Relaxed structures from a DFT study of a free-standing 0.92 nm thick (100) film of ZrN (Fm-3m); 4 atomic layers

They can include metastable forms, forms that only their symmetry keeps from distorting, and reference structures, such as a clean host or a free molecule. Many lattices were held, and may come from another functional.

A film (4 N and 4 Zr atoms), relaxed in PBEsol:
8
Lattice="3.2402 0 0 0 3.2402 0 0 0 21.9" pbc="T T F"
N 0 0 7.51
Zr 1.62 1.62 7.654
Zr 0 0 9.84
N 1.62 1.62 9.784
N 0 0 12.116
Zr 1.62 1.62 12.06
Zr 0 0 14.246
N 1.62 1.62 14.39

A film (4 N and 4 Zr atoms), relaxed in r2SCAN:
8
Lattice="3.2402 0 0 0 3.2402 0 0 0 21.9" pbc="T T F"
N 0 0 7.48
Zr 1.62 1.62 7.623
Zr 0 0 9.844
N 1.62 1.62 9.758
N 0 0 12.142
Zr 1.62 1.62 12.056
Zr 0 0 14.277
N 1.62 1.62 14.42
